Relaxed structures: Cmcm LaRh(010) on P63/mmc MoTe2(0001)

8 cells of LaRh(010) on 12 of MoTe2(0001), with [102] along [5-4-10]; the film is strained by +3.4% and −2.8% in the plane and −0.6% along its normal. The learned potential PET-MAD placed the film on the substrate, for up to three pairs of terminations. DFT then relaxed up to 6 Å on each side of the interface, with the rest of the substrate held and the rest of the film rigid, and the same atoms of each slab alone.

The interface (32 La, 48 Mo, 32 Rh and 96 Te atoms), relaxed in r2SCAN+rVV10:
208
Lattice="-1.7729 9.2123 0 -14.1833 0 0 0 0 50.4" pbc="T T F"
Te -12.415 1.024 7.093
Te -8.869 1.024 7.093
Te -5.324 1.024 7.093
Te -1.778 1.024 7.093
Te -14.188 4.094 7.093
Te -10.642 4.094 7.093
Te -7.097 4.094 7.093
Te -3.551 4.094 7.093
Te -12.415 7.165 7.093
Te -8.869 7.165 7.093
Te -5.324 7.165 7.093
Te -1.778 7.165 7.093
Mo -14.19 2.048 8.883
Mo -10.644 2.048 8.883
Mo -7.099 2.048 8.883
Mo -3.553 2.048 8.883
Mo -12.417 5.119 8.883
Mo -8.871 5.119 8.883
Mo -5.326 5.119 8.883
Mo -1.78 5.119 8.883
Mo -14.19 8.19 8.883
Mo -10.644 8.19 8.883
Mo -7.099 8.19 8.883
Mo -3.553 8.19 8.883
Te -12.416 1.024 10.677
Te -8.87 1.024 10.677
Te -5.325 1.024 10.677
Te -1.779 1.024 10.677
Te -14.189 4.094 10.677
Te -10.643 4.094 10.677
Te -7.098 4.094 10.677
Te -3.552 4.094 10.677
Te -12.416 7.165 10.677
Te -8.87 7.165 10.677
Te -5.325 7.165 10.677
Te -1.779 7.165 10.677
Te -14.183 2.047 14.155
Te -10.637 2.047 14.155
Te -7.092 2.047 14.155
Te -3.546 2.047 14.155
Te -12.41 5.118 14.155
Te -8.865 5.118 14.155
Te -5.319 5.118 14.155
Te -1.773 5.118 14.155
Te -14.183 8.189 14.155
Te -10.637 8.189 14.155
Te -7.092 8.189 14.155
Te -3.546 8.189 14.155
Mo -12.41 1.024 15.95
Mo -8.865 1.024 15.95
Mo -5.319 1.024 15.95
Mo -1.773 1.024 15.95
Mo -14.183 4.094 15.95
Mo -10.637 4.094 15.95
Mo -7.092 4.094 15.95
Mo -3.546 4.094 15.95
Mo -12.41 7.165 15.95
Mo -8.865 7.165 15.95
Mo -5.319 7.165 15.95
Mo -1.773 7.165 15.95
Te -14.183 2.047 17.745
Te -10.637 2.047 17.745
Te -7.092 2.047 17.745
Te -3.546 2.047 17.745
Te -12.41 5.118 17.745
Te -8.865 5.118 17.745
Te -5.319 5.118 17.745
Te -1.773 5.118 17.745
Te -14.183 8.189 17.745
Te -10.637 8.189 17.745
Te -7.092 8.189 17.745
Te -3.546 8.189 17.745
Te -12.41 1.024 21.274
Te -8.865 1.024 21.274
Te -5.319 1.024 21.274
Te -1.773 1.024 21.274
Te -14.183 4.094 21.274
Te -10.637 4.094 21.274
Te -7.092 4.094 21.274
Te -3.546 4.094 21.274
Te -12.41 7.165 21.274
Te -8.865 7.165 21.274
Te -5.319 7.165 21.274
Te -1.773 7.165 21.274
Mo -14.183 2.047 23.07
Mo -10.637 2.047 23.07
Mo -7.092 2.047 23.07
Mo -3.546 2.047 23.07
Mo -12.41 5.118 23.07
Mo -8.865 5.118 23.07
Mo -5.319 5.118 23.07
Mo -1.773 5.118 23.07
Mo -14.183 8.189 23.07
Mo -10.637 8.189 23.07
Mo -7.092 8.189 23.07
Mo -3.546 8.189 23.07
Te -12.41 1.024 24.865
Te -8.865 1.024 24.865
Te -5.319 1.024 24.865
Te -1.773 1.024 24.865
Te -14.183 4.094 24.865
Te -10.637 4.094 24.865
Te -7.092 4.094 24.865
Te -3.546 4.094 24.865
Te -12.41 7.165 24.865
Te -8.865 7.165 24.865
Te -5.319 7.165 24.865
Te -1.773 7.165 24.865
Te -10.595 2.033 28.207
Te -12.405 5.119 28.204
Te -14.191 8.204 28.156
Te -14.209 2.025 28.285
Te -1.862 5.095 28.343
Te -7.044 8.263 28.292
Te -6.999 2.072 28.431
Te -3.596 2.059 28.368
Te -8.828 5.161 28.389
Te -10.575 8.138 28.354
Te -3.644 8.173 28.422
Te -5.274 5.196 28.476
Mo -12.331 0.978 30.014
Mo -10.725 4.021 30.047
Mo -14.144 4.132 30.015
Mo -12.544 7.138 30.024
Mo -1.665 7.219 30.042
Mo -8.908 1.04 30.071
Mo -1.839 1.088 30.128
Mo -5.216 0.928 30.249
Mo -7.042 4.165 30.196
Mo -8.654 7.275 30.17
Mo -3.562 3.997 30.252
Mo -5.529 7.249 30.273
Te -10.686 8.112 31.749
Te -14.111 2.094 31.755
Te -8.962 5.113 31.815
Te -1.681 5.181 31.808
Te -3.463 8.2 31.829
Te -10.653 1.998 31.866
Te -7.138 2.045 31.858
Te -12.441 5.117 31.853
Te -14.191 8.245 31.891
Te -5.319 5.13 32.146
Te -3.422 1.984 32.172
Te -7.231 8.268 32.293
La -4.919 7.829 34.739
La -8.903 0.009 34.807
La -14.292 0.905 34.779
La -5.791 2.191 34.798
La -11.304 3.421 34.816
La -2.524 4.407 34.837
Rh -5.381 5.032 34.831
La -13.644 6.713 34.815
Rh -2.907 1.53 34.866
La -8.235 5.671 34.901
Rh -7.845 8.57 34.946
Rh -11.601 0.454 35.529
Rh -8.602 2.82 35.597
Rh -14.011 3.851 35.556
Rh -10.923 6.276 35.557
Rh -2.164 7.278 35.587
Rh -4.208 3.392 37.14
Rh -6.559 6.734 37.139
Rh -1.825 0.001 37.203
Rh -7.174 0.912 37.239
Rh -12.809 2.151 37.433
Rh -12.15 7.961 37.436
Rh -9.742 4.518 37.495
Rh -15.216 5.589 37.48
La -4.474 0.436 37.802
La -1.414 2.715 37.921
La -6.904 3.912 37.907
La -3.848 6.192 37.896
La -9.354 7.401 37.932
La -10.055 1.6 37.984
La -12.481 5.058 38.019
La -14.911 8.516 37.976
La -7.269 1.024 40.487
La -12.809 2.175 40.487
La -4.166 3.327 40.487
La -9.706 4.479 40.487
La -15.247 5.63 40.487
La -6.604 6.782 40.487
La -12.144 7.933 40.487
La -3.501 9.085 40.487
Rh -4.488 0.449 41.004
Rh -10.028 1.6 41.004
Rh -1.385 2.752 41.004
Rh -6.926 3.903 41.004
Rh -12.466 5.055 41.004
Rh -3.823 6.206 41.004
Rh -9.364 7.358 41.004
Rh -14.904 8.509 41.004
Rh -14.351 1.021 42.972
Rh -5.708 2.173 42.972
Rh -11.249 3.324 42.972
Rh -2.606 4.476 42.972
Rh -8.146 5.627 42.972
Rh -13.687 6.779 42.972
Rh -5.044 7.931 42.972
Rh -10.584 9.082 42.972
La -11.586 0.441 43.546
La -2.943 1.593 43.546
La -8.483 2.744 43.546
La -14.024 3.896 43.546
La -5.381 5.047 43.546
La -10.921 6.199 43.546
La -2.278 7.351 43.546
La -7.819 8.502 43.546

The strained slab of Cmcm LaRh(010) alone (32 La and 32 Rh atoms), relaxed in r2SCAN+rVV10:
64
Lattice="-1.7729 9.2123 0 -14.1833 0 0 0 0 21.6" pbc="T T F"
La -14.357 1.024 6.355
La -5.714 2.176 6.355
La -11.254 3.328 6.355
La -2.611 4.479 6.355
La -8.152 5.631 6.355
La -13.692 6.782 6.355
La -5.049 7.934 6.355
La -10.59 9.085 6.355
Rh -11.584 0.449 6.981
Rh -2.941 1.601 6.981
Rh -8.481 2.752 6.981
Rh -14.022 3.904 6.981
Rh -5.379 5.055 6.981
Rh -10.919 6.207 6.981
Rh -2.276 7.358 6.981
Rh -7.816 8.51 6.981
Rh -7.262 1.025 8.896
Rh -12.803 2.177 8.896
Rh -4.16 3.328 8.896
Rh -9.7 4.48 8.896
Rh -15.24 5.631 8.896
Rh -6.597 6.783 8.896
Rh -12.138 7.935 8.896
Rh -3.495 9.086 8.896
La -4.492 0.45 9.49
La -10.032 1.602 9.49
La -1.389 2.753 9.49
La -6.93 3.905 9.49
La -12.47 5.056 9.49
La -3.827 6.208 9.49
La -9.367 7.359 9.49
La -14.908 8.511 9.49
La -7.264 1.026 12.038
La -12.804 2.178 12.038
La -4.161 3.329 12.038
La -9.702 4.481 12.038
La -15.242 5.632 12.038
La -6.599 6.784 12.038
La -12.139 7.935 12.038
La -3.496 9.087 12.038
Rh -4.483 0.451 12.554
Rh -10.024 1.602 12.554
Rh -1.381 2.754 12.554
Rh -6.921 3.905 12.554
Rh -12.461 5.057 12.554
Rh -3.818 6.208 12.554
Rh -9.359 7.36 12.554
Rh -14.899 8.511 12.554
Rh -14.347 1.023 14.522
Rh -5.704 2.175 14.522
Rh -11.244 3.326 14.522
Rh -2.601 4.478 14.522
Rh -8.141 5.629 14.522
Rh -13.682 6.781 14.522
Rh -5.039 7.933 14.522
Rh -10.579 9.084 14.522
La -11.581 0.443 15.096
La -2.938 1.595 15.096
La -8.479 2.746 15.096
La -14.019 3.898 15.096
La -5.376 5.049 15.096
La -10.916 6.201 15.096
La -2.273 7.353 15.096
La -7.814 8.504 15.096
